Relaxed structures: GeSc4STe6

In GeSc4STe6, every Sc atom was replaced by In or Bi. Each began in the structure of GeSc4STe6, and the atoms and the lattice relaxed within its symmetry.

GeSc4STe6 (P-3m1), relaxed in optPBE-vdW (VASP):
{"group": "P-3m1", "cell": {"a": 4.095, "c": 23.879}, "sites": [["Ge", "1a", 0, 0, 0], ["S", "1b", 0, 0, 0.5], ["Sc", "2d", "1/3", "2/3", 0.1582], ["Sc", "2d", "1/3", "2/3", 0.4343], ["Te", "2c", 0, 0, 0.2243], ["Te", "2d", "1/3", "2/3", 0.6331], ["Te", "2d", "1/3", "2/3", 0.9235]]}

GeSc4STe6 (P-3m1), relaxed in r2SCAN+rVV10+SOC (our DFT code):
{"group": "P-3m1", "cell": {"a": 4.053, "c": 23.466}, "sites": [["Ge", "1a", 0, 0, 0], ["S", "1b", 0, 0, 0.5], ["Sc", "2d", "1/3", "2/3", 0.1582], ["Sc", "2d", "1/3", "2/3", 0.4336], ["Te", "2c", 0, 0, 0.2249], ["Te", "2d", "1/3", "2/3", 0.6344], ["Te", "2d", "1/3", "2/3", 0.9245]]}

GeSc4STe6 (P-3m1), relaxed in LDA (CP2K):
{"group": "P-3m1", "cell": {"a": 3.968, "c": 22.89}, "sites": [["Ge", "1a", 0, 0, 0], ["S", "1b", 0, 0, 0.5], ["Sc", "2d", "1/3", "2/3", 0.1606], ["Sc", "2d", "1/3", "2/3", 0.4352], ["Te", "2c", 0, 0, 0.2292], ["Te", "2d", "1/3", "2/3", 0.6352], ["Te", "2d", "1/3", "2/3", 0.9226]]}

GeIn4STe6 (P-3m1), unstable to distortion according to a learned potential, relaxed in rVV10 (our DFT code):
{"group": "P-3m1", "cell": {"a": 4.295, "c": 22.941}, "sites": [["Ge", "1a", 0, 0, 0], ["In", "2d", "1/3", "2/3", 0.165], ["In", "2d", "1/3", "2/3", 0.4258], ["S", "1b", 0, 0, 0.5], ["Te", "2c", 0, 0, 0.2321], ["Te", "2d", "1/3", "2/3", 0.6415], ["Te", "2d", "1/3", "2/3", 0.9249]]}

GeBi4STe6 (P-3m1), relaxed in optPBE-vdW (VASP):
{"group": "P-3m1", "cell": {"a": 4.374, "c": 24.411}, "sites": [["Bi", "2d", "1/3", "2/3", 0.1571], ["Bi", "2d", "1/3", "2/3", 0.429], ["Ge", "1a", 0, 0, 0], ["S", "1b", 0, 0, 0.5], ["Te", "2c", 0, 0, 0.2299], ["Te", "2d", "1/3", "2/3", 0.6438], ["Te", "2d", "1/3", "2/3", 0.9303]]}

GeBi4STe6 (P-3m1), relaxed in r2SCAN+rVV10+SOC (our DFT code):
{"group": "P-3m1", "cell": {"a": 4.31, "c": 23.909}, "sites": [["Bi", "2d", "1/3", "2/3", 0.1579], ["Bi", "2d", "1/3", "2/3", 0.4285], ["Ge", "1a", 0, 0, 0], ["S", "1b", 0, 0, 0.5], ["Te", "2c", 0, 0, 0.2319], ["Te", "2d", "1/3", "2/3", 0.6454], ["Te", "2d", "1/3", "2/3", 0.9311]]}

GeIn4STe6 (P-3m1), held on the lattice of GeSc4STe6, relaxed in r2SCAN+rVV10 (our DFT code):
{"group": "P-3m1", "cell": {"a": 4.054, "c": 23.459}, "sites": [["Ge", "1a", 0, 0, 0], ["In", "2d", "1/3", "2/3", 0.1606], ["In", "2d", "1/3", "2/3", 0.4281], ["S", "1b", 0, 0, 0.5], ["Te", "2c", 0, 0, 0.2274], ["Te", "2d", "1/3", "2/3", 0.6392], ["Te", "2d", "1/3", "2/3", 0.927]]}

GeIn4STe6 (P-3m1), held on the lattice of GeSc4STe6, relaxed in rVV10 (our DFT code):
{"group": "P-3m1", "cell": {"a": 4.099, "c": 23.572}, "sites": [["Ge", "1a", 0, 0, 0], ["In", "2d", "1/3", "2/3", 0.1643], ["In", "2d", "1/3", "2/3", 0.4282], ["S", "1b", 0, 0, 0.5], ["Te", "2c", 0, 0, 0.2343], ["Te", "2d", "1/3", "2/3", 0.643], ["Te", "2d", "1/3", "2/3", 0.9247]]}
